Relaxed structures: Pm-3m KTaO3(110) on Fm-3m Li2S(110)

1 cell of KTaO3(110) on 1 of Li2S(110), with [001] along [1-10]; the film is strained by +0.5% and +0.5% in the plane and −0.2% along its normal. The learned potential PET-MAD placed the film on the substrate, for up to three pairs of terminations. DFT then relaxed up to 6 Å on each side of the interface, with the rest of the substrate held and the rest of the film rigid, and the same atoms of each slab alone.

The interface (7 K, 18 Li, 21 O, 9 S and 7 Ta atoms), relaxed in r2SCAN+rVV10:
62
Lattice="4.0021 0 0 0 5.6598 0 0 0 50.4" pbc="T T F"
S 0.004 0 6.645
Li 2.003 1.264 6.715
Li 2.004 4.395 6.709
Li 0.001 1.399 8.617
S 2.002 2.831 8.575
Li 0 4.262 8.618
S 0.001 0 10.623
Li 2.001 1.413 10.606
Li 2.003 4.248 10.605
Li 0 1.415 12.597
S 2.001 2.83 12.597
Li 0 4.245 12.597
S 0 0 14.598
Li 2.001 1.415 14.598
Li 2.001 4.245 14.598
Li 0 1.415 16.599
S 2.001 2.83 16.599
Li 0 4.245 16.599
Li 2.003 1.399 18.601
Li 2.004 4.231 18.605
S 0.002 5.645 18.607
Li 0.003 1.372 20.631
S 2.007 2.798 20.601
Li 0.007 4.224 20.616
Li 1.984 1.461 22.647
Li 2.009 4.166 22.584
S 0.012 5.609 22.65
O 1.928 2.832 24.125
K 3.887 1.111 25.363
Ta 1.859 3.765 25.68
O 3.899 3.965 25.751
O 1.904 5.471 26.829
O 1.892 2.48 27.026
Ta 1.9 0.946 28.372
O 3.897 1.002 28.404
K 3.892 3.807 28.418
O 1.895 5.211 29.744
O 1.897 2.41 29.784
K 3.897 0.96 31.18
Ta 1.896 3.79 31.18
O 3.897 3.79 31.18
O 1.896 2.375 32.585
O 1.896 5.205 32.585
Ta 1.896 0.96 33.989
O 3.897 0.96 33.989
K 3.897 3.79 33.989
O 1.896 2.375 35.394
O 1.896 5.205 35.394
K 3.897 0.96 36.799
Ta 1.896 3.79 36.799
O 3.897 3.79 36.799
O 1.896 2.375 38.204
O 1.896 5.205 38.204
Ta 1.898 0.912 39.614
O 3.897 0.968 39.58
K 3.898 3.788 39.56
O 1.895 2.505 40.896
O 1.897 5.478 41.182
Ta 1.891 3.702 42.294
O 3.897 4.017 42.364
K 3.895 1.044 42.935
O 1.895 2.635 43.729

The strained slab of Pm-3m KTaO3(110) alone (7 K, 21 O and 7 Ta atoms), relaxed in r2SCAN+rVV10:
35
Lattice="4.0021 0 0 0 5.6598 0 0 0 33.6" pbc="T T F"
O 1.901 2.626 7.075
K 3.909 1.03 7.84
O 3.902 3.996 8.45
Ta 1.909 3.677 8.519
O 1.899 5.477 9.58
O 1.902 2.486 9.922
Ta 1.966 0.871 11.173
O 3.9 0.931 11.212
K 3.92 3.745 11.238
O 1.905 5.128 12.534
O 1.903 2.327 12.609
K 3.91 0.885 13.989
Ta 1.909 3.715 13.989
O 3.91 3.715 13.989
O 1.909 2.3 15.394
O 1.909 5.13 15.394
Ta 1.909 0.885 16.798
O 3.91 0.885 16.798
K 3.91 3.715 16.798
O 1.909 2.3 18.203
O 1.909 5.13 18.203
K 3.91 0.885 19.608
Ta 1.909 3.715 19.608
O 3.91 3.715 19.608
O 1.909 2.3 21.012
O 1.909 5.13 21.012
Ta 1.911 0.837 22.423
O 3.909 0.893 22.388
K 3.911 3.713 22.369
O 1.908 2.43 23.705
O 1.909 5.403 23.991
Ta 1.904 3.627 25.103
O 3.91 3.942 25.173
K 3.908 0.968 25.744
O 1.908 2.56 26.538
